Relaxed structures from a DFT study of Si on Ga's site at the As core of the 90° Shockley partial in GaAs (F-43m)

They can include metastable forms and reference structures, such as a clean host or a free molecule. Learned potentials proposed many of the starting structures, and made any amorphous part.

The defect in the dipole's cell (As288Ga287Si, charge +1), relaxed in r2SCAN:
576
Lattice="19.6274 -19.6999 0.0151 21.968 19.6999 -0.0305 0 0 16.0337" pbc="T T T"
Ga 22.725 -15.997 0.009
As 22.625 -13.54 0.007
Ga 18.017 -12.702 0.01
As 10.987 -10.265 0.031
As 17.973 -10.246 0.007
Ga 20.296 -9.431 0.006
As 20.328 -6.974 0.006
As 27.2 -6.994 -0.001
Ga 22.646 -6.152 0.002
Ga 29.503 -6.209 0.017
Ga 8.595 -6.116 0.018
Ga 15.707 -6.14 0
As 8.504 -3.661 0.017
As 22.769 -3.691 0.001
As 29.557 -3.748 0.01
Ga 3.808 -2.865 0.014
Ga 18.195 -2.868 0
Ga 25.088 -2.863 -0.007
As 18.539 -0.424 0
Ga 1.104 0.415 0.021
As 21.146 2.872 -0.004
Ga 16.642 3.748 -0.001
Ga 23.475 3.71 -0.006
Ga 37.768 3.729 0.01
As 30.591 6.118 0.027
As 16.71 6.183 0.004
As 23.58 6.165 -0.003
Ga 32.925 6.944 -0.021
Ga 19.002 6.989 -0.003
Ga 25.906 6.982 0.001
As 12.132 9.405 -0.014
As 19.021 9.437 0.002
As 25.943 9.441 -0.002
Ga 14.427 10.198 0.024
Ga 21.316 10.265 -0.007
Ga 28.266 10.267 0.01
As 21.277 12.721 -0.01
As 28.244 12.729 -0.006
Ga 16.685 13.456 -0.011
Ga 23.58 13.545 -0.013
As 23.47 16 -0.022
Ga 18.846 16.798 -0.018
As 3.444 -0.415 0.077
Ga 7.908 0.395 0.058
As 35.403 2.855 0.052
Ga 30.602 3.644 0.059
As 14.402 12.639 0.066
Ga 31.865 -3.03 0.212
Ga 13.89 0.615 0.268
As 32.422 -0.634 0.714
Ga 11.645 0.605 1.301
As 34.706 -0.638 1.742
Ga 12.18 -6.049 1.943
As 12.243 -3.569 1.851
As 28.808 -0.464 1.948
Ga 24.332 0.428 1.931
As 10.97 2.926 1.894
Ga 8.705 7.004 1.944
As 16.991 -16.817 2.013
Ga 19.301 -15.979 2.016
As 19.176 -13.529 2.013
As 26.046 -13.51 1.988
Ga 14.506 -12.753 2.016
Ga 21.485 -12.712 2.01
As 14.459 -10.272 2.01
As 21.444 -10.258 2.007
As 28.305 -10.264 1.988
Ga 30.614 -9.517 2
Ga 9.813 -9.388 2.03
Ga 16.804 -9.438 2.015
Ga 23.747 -9.433 2.007
As 30.603 -7.088 2.007
As 16.84 -6.97 2.019
As 23.773 -6.98 2.005
As 9.83 -6.899 2.017
Ga 19.18 -6.154 2.012
Ga 26.078 -6.175 2.001
As 5.023 -3.668 2.026
As 19.309 -3.694 2.016
As 26.172 -3.715 1.998
Ga 35.103 -3.06 2.008
Ga 21.647 -2.858 2.001
Ga 28.476 -2.931 2.013
Ga 14.688 -2.809 1.978
As 21.978 -0.409 1.983
Ga 17.504 0.41 2.03
Ga 39.276 0.426 1.974
As 4.236 2.87 1.999
As 17.719 2.867 2.003
As 24.645 2.875 1.986
Si 34.155 3.587 2.014
Ga 6.493 3.75 1.96
Ga 20.021 3.698 2.003
Ga 27.014 3.676 1.995
Ga 13.212 3.815 1.968
As 34.107 6.019 1.999
As 27.084 6.144 1.999
As 13.27 6.234 2
As 20.127 6.154 2.002
Ga 15.573 6.98 2.009
Ga 22.432 6.989 2.002
Ga 29.424 6.956 2.04
As 15.579 9.416 2.024
As 22.468 9.447 2.001
As 29.459 9.438 2.014
Ga 17.868 10.237 2.007
Ga 24.781 10.275 2.001
As 17.829 12.686 2.006
As 24.758 12.735 1.995
Ga 20.113 13.522 1.996
Ga 27.076 13.572 2.001
As 20.002 15.979 1.984
Ga 22.284 16.814 1.981
As 21.958 19.272 1.986
Ga 32.887 -6.315 2.113
Ga 7.345 -2.793 2.064
As 15.214 -0.4 2.059
Ga 4.647 0.422 2.065
As 31.772 2.808 2.131
As 32.849 -3.881 2.236
As 7.03 -0.34 2.202
Ga 31.065 0.381 2.468
As 11.757 -0.363 3.632
Ga 11.194 -2.751 3.912
As 38.063 -0.423 3.91
Ga 27.653 0.406 3.9
Ga 35.671 0.4 3.851
Ga 9.858 3.795 3.923
As 9.846 6.227 3.941
As 20.439 -16.824 4.02
Ga 22.735 -15.995 4.022
As 15.684 -13.534 4.025
As 22.621 -13.545 4.015
Ga 18.016 -12.711 4.017
Ga 24.914 -12.724 4.007
As 10.986 -10.274 4.018
As 17.975 -10.256 4.014
As 24.867 -10.278 4.008
Ga 27.162 -9.483 3.997
Ga 13.307 -9.387 4.007
Ga 20.298 -9.438 4.011
As 20.331 -6.982 4.01
As 27.159 -7.047 4.005
As 13.325 -6.901 3.982
Ga 29.467 -6.34 4.011
Ga 22.645 -6.153 4.007
Ga 15.684 -6.109 4.02
Ga 8.673 -6.001 4.027
As 29.46 -3.921 4.001
As 36.234 -3.772 4.033
As 22.765 -3.697 4.002
As 15.782 -3.644 4.029
As 8.7 -3.494 4.03
Ga 3.783 -2.877 4.019
Ga 25.078 -2.875 3.998
Ga 18.165 -2.849 4.017
As 3.441 -0.422 4.018
As 25.355 -0.42 3.971
Ga 1.127 0.421 3.996
Ga 14.056 0.393 4.046
Ga 20.877 0.421 4.021
As 28.173 2.829 4.012
As 14.286 2.867 3.956
As 21.159 2.873 4.002
As 35.377 2.879 3.952
As 7.573 2.994 3.989
Ga 16.581 3.68 4.001
Ga 23.49 3.706 3.994
Ga 37.768 3.718 3.961
As 16.68 6.136 4.011
As 23.594 6.167 3.999
Ga 32.924 6.933 4.033
Ga 12.136 7.01 4.002
Ga 18.978 6.959 4.005
Ga 25.921 6.994 4.001
As 12.128 9.438 4.009
As 19.008 9.412 4.007
As 25.966 9.462 4.001
Ga 14.436 10.187 4.037
Ga 21.304 10.251 4.005
Ga 28.294 10.308 4.011
As 21.268 12.707 4
As 28.304 12.789 3.999
Ga 16.686 13.474 4.02
Ga 23.569 13.533 3.997
As 23.453 15.987 3.988
Ga 18.846 16.818 3.978
As 18.529 -0.406 4.074
As 30.585 6.105 4.075
As 14.42 12.619 4.078
Ga 31.67 -3.054 4.241
Ga 30.59 3.629 4.152
Ga 8.07 0.605 4.288
As 31.16 -0.644 4.781
Ga 10.309 0.595 5.326
As 28.853 -0.621 5.763
As 34.778 -0.464 5.923
Ga 39.244 0.418 5.928
As 10.94 2.918 5.905
As 16.937 -16.825 6.011
Ga 19.263 -15.995 6.015
As 19.162 -13.54 6.025
As 26.045 -13.507 6.025
Ga 14.514 -12.688 6.028
Ga 21.474 -12.723 6.021
As 21.433 -10.268 6.018
As 28.309 -10.264 6.001
As 14.488 -10.227 6.008
Ga 30.61 -9.489 6.029
Ga 9.817 -9.397 6.028
Ga 16.823 -9.418 6.017
Ga 23.736 -9.445 6.01
As 30.604 -7.056 6.038
As 16.858 -6.961 6.01
As 23.757 -6.995 6.013
As 9.83 -6.906 6.025
Ga 26.061 -6.206 6.01
Ga 12.177 -6.052 6.007
Ga 19.193 -6.15 6.013
As 26.129 -3.758 6.01
As 4.998 -3.698 6.015
As 19.321 -3.695 6.008
As 12.231 -3.566 6.004
Ga 28.426 -3.029 5.986
Ga 21.657 -2.863 6.008
Ga 35.078 -2.94 6.015
Ga 7.306 -2.812 6.013
As 21.994 -0.416 6.016
Ga 24.311 0.44 5.995
As 4.232 2.875 6.015
As 17.698 2.864 6.01
As 24.632 2.885 6.002
Ga 13.232 3.707 5.97
Ga 20.015 3.687 6.003
Ga 26.988 3.703 5.996
Ga 34.202 3.716 6.048
Ga 6.499 3.752 6.019
As 20.122 6.147 6.008
As 13.256 6.157 5.99
As 27.074 6.163 6.012
As 34.156 6.168 6.023
Ga 8.71 6.996 5.963
Ga 15.553 6.953 6.017
Ga 22.431 6.978 6.003
As 15.573 9.397 6.038
As 22.466 9.436 6.006
As 29.454 9.456 6.022
Ga 17.865 10.217 6.012
Ga 24.778 10.26 6.005
As 17.837 12.665 6.011
As 24.748 12.718 5.999
Ga 20.113 13.529 6.001
Ga 27.063 13.549 5.997
As 20.001 15.99 5.988
Ga 22.284 16.826 5.989
As 21.968 19.287 5.963
Ga 32.898 -6.295 6.091
Ga 14.644 -2.781 6.055
As 6.749 -0.403 6.094
Ga 4.469 0.412 6.056
Ga 17.328 0.418 6.07
Ga 29.41 6.983 6.057
As 32.869 -3.856 6.173
As 14.935 -0.332 6.196
As 31.9 2.823 6.165
Ga 32.551 0.441 6.468
As 10.198 -0.39 7.637
Ga 10.816 -2.775 7.912
As 25.508 -0.421 7.937
Ga 27.897 0.418 7.898
Ga 35.932 0.395 7.884
Ga 9.872 3.765 7.925
As 20.419 -16.825 8.024
Ga 22.717 -15.998 8.025
As 15.682 -13.524 8.031
As 22.623 -13.541 8.025
Ga 18.007 -12.703 8.03
Ga 24.908 -12.682 8.016
As 10.981 -10.244 8.04
As 17.973 -10.245 8.026
As 24.879 -10.239 8.016
Ga 13.316 -9.407 8.017
Ga 20.295 -9.431 8.023
Ga 27.184 -9.442 8.005
As 20.328 -6.974 8.023
As 27.201 -6.993 8.016
As 13.358 -6.938 7.99
Ga 22.645 -6.152 8.019
Ga 29.504 -6.206 8.035
Ga 8.595 -6.116 8.032
Ga 15.708 -6.136 8.017
As 36.224 -3.791 8.003
As 8.504 -3.661 8.032
As 15.836 -3.682 8.011
As 22.767 -3.692 8.017
As 29.561 -3.746 8.028
Ga 3.807 -2.865 8.031
Ga 18.195 -2.866 8.016
Ga 25.085 -2.864 8.009
As 18.539 -0.423 8.016
As 38.223 -0.434 7.967
Ga 1.1 0.416 8.038
Ga 20.859 0.423 7.999
As 35.441 2.833 8.011
As 7.627 2.875 8
As 21.148 2.872 8.01
As 28.183 2.859 7.984
As 14.362 2.997 8.007
Ga 16.643 3.748 8.016
Ga 23.477 3.71 8.006
Ga 37.752 3.721 8.007
As 30.597 6.113 8.05
As 9.841 6.2 7.961
As 16.71 6.183 8.021
As 23.58 6.164 8.013
Ga 12.138 6.973 7.992
Ga 19.002 6.99 8.014
Ga 25.906 6.981 8.018
Ga 32.929 6.973 8.028
As 12.132 9.406 8.003
As 19.021 9.437 8.02
As 25.944 9.44 8.014
Ga 14.427 10.2 8.041
Ga 21.316 10.265 8.01
Ga 28.267 10.268 8.028
As 21.277 12.721 8.007
As 28.245 12.729 8.01
Ga 16.684 13.464 8.007
Ga 23.58 13.545 8.005
As 23.469 16.001 7.995
Ga 18.847 16.798 7.997
As 3.441 -0.415 8.093
Ga 7.907 0.395 8.075
Ga 30.572 3.63 8.112
As 14.402 12.641 8.084
Ga 31.869 -3.02 8.232
Ga 13.891 0.615 8.285
As 32.428 -0.628 8.743
Ga 11.646 0.605 9.318
As 34.722 -0.612 9.76
As 12.244 -3.566 9.868
Ga 24.328 0.427 9.949
As 10.971 2.926 9.911
As 16.974 -16.813 10.03
Ga 19.282 -15.982 10.033
As 19.171 -13.531 10.029
As 26.045 -13.51 10.005
Ga 14.472 -12.732 10.034
Ga 21.479 -12.714 10.026
As 14.469 -10.254 10.026
As 21.442 -10.26 10.024
As 28.305 -10.263 10.005
Ga 30.614 -9.515 10.017
Ga 9.813 -9.378 10.047
Ga 16.806 -9.426 10.031
Ga 23.745 -9.435 10.023
As 30.604 -7.085 10.024
As 16.844 -6.961 10.036
As 23.771 -6.982 10.022
As 9.83 -6.892 10.033
Ga 26.075 -6.178 10.017
Ga 19.182 -6.15 10.028
Ga 12.181 -6.045 9.96
As 5.022 -3.668 10.043
As 19.31 -3.69 10.033
As 26.167 -3.719 10.014
Ga 35.104 -3.034 10.025
Ga 21.646 -2.857 10.018
Ga 28.469 -2.936 10.028
Ga 14.689 -2.807 9.995
As 28.789 -0.476 9.964
As 21.976 -0.409 10
Ga 17.506 0.411 10.047
Ga 39.271 0.434 9.989
As 4.229 2.87 10.016
As 17.722 2.868 10.02
As 24.637 2.875 10.003
Ga 34.145 3.583 10.028
Ga 6.487 3.749 9.977
Ga 20.024 3.698 10.019
Ga 27.002 3.676 10.014
Ga 13.213 3.815 9.985
As 27.084 6.144 10.016
As 34.101 6.082 10.013
As 13.27 6.234 10.017
As 20.128 6.153 10.019
Ga 8.704 7.005 9.961
Ga 15.574 6.98 10.026
Ga 22.433 6.989 10.018
As 15.579 9.417 10.041
As 22.469 9.447 10.017
As 29.46 9.439 10.031
Ga 17.867 10.24 10.024
Ga 24.782 10.275 10.017
As 17.828 12.69 10.023
As 24.758 12.735 10.012
Ga 20.112 13.523 10.013
Ga 27.076 13.573 10.018
As 20.001 15.978 10.001
Ga 22.281 16.817 9.998
As 21.953 19.274 10.003
Ga 32.888 -6.308 10.13
Ga 7.345 -2.794 10.08
As 15.215 -0.399 10.076
Ga 4.643 0.422 10.082
Ga 29.427 6.956 10.057
As 7.027 -0.341 10.219
As 31.705 2.775 10.153
As 32.854 -3.874 10.254
Ga 31.029 0.399 10.467
As 11.758 -0.363 11.65
Ga 11.195 -2.75 11.93
As 38.072 -0.428 11.93
Ga 27.644 0.405 11.918
Ga 35.694 0.42 11.896
Ga 9.857 3.796 11.939
As 20.427 -16.823 12.039
Ga 22.726 -15.996 12.04
As 15.678 -13.536 12.029
As 22.618 -13.546 12.031
Ga 18.004 -12.712 12.03
Ga 24.912 -12.725 12.024
As 10.982 -10.254 12.042
As 17.975 -10.255 12.029
As 24.866 -10.279 12.024
Ga 27.161 -9.483 12.014
Ga 13.306 -9.379 12.02
Ga 20.296 -9.438 12.028
As 20.331 -6.982 12.027
As 27.158 -7.049 12.021
As 13.326 -6.894 12
Ga 29.466 -6.34 12.027
Ga 22.644 -6.154 12.023
Ga 15.685 -6.105 12.037
Ga 8.674 -6.001 12.046
As 29.459 -3.923 12.016
As 36.233 -3.764 12.05
As 22.762 -3.698 12.019
As 15.783 -3.641 12.046
As 8.701 -3.494 12.049
Ga 3.782 -2.877 12.036
Ga 25.075 -2.877 12.014
Ga 18.166 -2.847 12.034
As 3.438 -0.422 12.036
As 25.348 -0.422 11.989
Ga 1.122 0.422 12.013
Ga 20.878 0.422 12.04
As 28.145 2.83 12.039
As 14.287 2.867 11.972
As 21.16 2.873 12.021
As 35.411 2.864 12.026
As 7.572 2.994 12.005
Ga 16.582 3.68 12.017
Ga 23.49 3.706 12.014
Ga 37.749 3.709 11.996
As 16.681 6.136 12.027
As 9.846 6.228 11.957
As 23.594 6.167 12.017
Ga 12.136 7.011 12.019
Ga 18.979 6.959 12.021
Ga 25.92 6.993 12.017
Ga 32.931 6.959 12.016
As 12.128 9.439 12.025
As 19.009 9.413 12.022
As 25.967 9.462 12.018
Ga 21.304 10.251 12.021
Ga 28.296 10.309 12.026
As 21.268 12.707 12.017
As 28.305 12.79 12.016
Ga 16.684 13.481 12.036
Ga 23.569 13.534 12.013
As 23.452 15.988 12.004
Ga 18.848 16.817 11.997
As 18.529 -0.405 12.092
Ga 14.057 0.394 12.064
Ga 30.554 3.622 12.134
As 30.591 6.106 12.087
Ga 14.436 10.189 12.053
As 14.42 12.62 12.094
Ga 31.668 -3.05 12.256
Ga 8.069 0.605 12.305
As 31.152 -0.643 12.781
Ga 10.309 0.595 13.343
As 28.852 -0.624 13.776
Ga 39.244 0.42 13.944
As 10.94 2.918 13.921
As 16.935 -16.825 14.041
Ga 19.262 -15.995 14.045
As 19.162 -13.541 14.037
As 26.044 -13.507 14.041
Ga 14.513 -12.689 14.028
Ga 21.474 -12.724 14.036
As 21.433 -10.268 14.035
As 28.309 -10.264 14.018
As 14.488 -10.227 14.021
Ga 30.61 -9.489 14.046
Ga 16.823 -9.418 14.03
Ga 23.736 -9.446 14.027
As 16.858 -6.961 14.026
As 23.756 -6.996 14.029
As 9.831 -6.906 14.049
Ga 26.06 -6.207 14.027
Ga 12.177 -6.051 14.025
Ga 19.193 -6.15 14.03
As 26.127 -3.759 14.026
As 4.997 -3.698 14.032
As 19.321 -3.695 14.025
As 12.231 -3.566 14.023
Ga 28.424 -3.031 13.999
Ga 21.657 -2.863 14.026
Ga 35.078 -2.939 14.038
Ga 7.306 -2.812 14.031
As 34.778 -0.463 13.953
As 21.994 -0.416 14.035
Ga 24.312 0.44 14.016
As 4.232 2.875 14.029
As 17.698 2.864 14.028
As 24.629 2.885 14.028
Ga 13.232 3.707 13.986
Ga 20.015 3.687 14.021
Ga 26.984 3.704 14.021
Ga 6.499 3.752 14.034
As 20.122 6.147 14.025
As 13.256 6.157 14.006
As 27.074 6.164 14.03
As 34.155 6.166 14.018
Ga 8.71 6.996 13.979
Ga 15.553 6.953 14.033
Ga 22.43 6.978 14.021
As 22.466 9.436 14.023
As 29.454 9.457 14.039
Ga 17.865 10.217 14.027
Ga 24.778 10.26 14.021
As 17.837 12.665 14.025
As 24.748 12.718 14.016
Ga 20.113 13.529 14.019
Ga 27.063 13.549 14.014
As 20.001 15.99 14.007
Ga 22.285 16.826 14.007
As 21.968 19.287 13.984
Ga 9.817 -9.397 14.05
As 30.603 -7.057 14.054
Ga 32.898 -6.295 14.107
Ga 14.644 -2.781 14.073
As 6.749 -0.403 14.111
Ga 4.469 0.412 14.072
Ga 17.329 0.418 14.088
Ga 34.198 3.713 14.05
Ga 29.41 6.986 14.056
As 15.573 9.396 14.054
As 32.868 -3.856 14.186
As 14.935 -0.332 14.214
As 31.897 2.82 14.151
Ga 32.544 0.439 14.467
As 10.199 -0.39 15.653
Ga 10.816 -2.776 15.929
Ga 27.909 0.418 15.911
Ga 35.92 0.378 15.927
Ga 9.873 3.765 15.941
As 20.43 -16.826 16.043
As 15.687 -13.523 16.035
Ga 24.909 -12.682 16.033
As 24.879 -10.238 16.033
Ga 13.317 -9.415 16.03
Ga 27.184 -9.443 16.021
As 13.356 -6.945 16.009
As 36.227 -3.798 16.019
As 15.835 -3.685 16.029
As 25.517 -0.419 15.956
As 38.221 -0.429 15.987
Ga 20.858 0.422 16.017
As 7.628 2.875 16.015
As 28.206 2.859 16.007
As 14.361 2.997 16.023
As 9.84 6.199 15.978
Ga 12.138 6.973 16.008
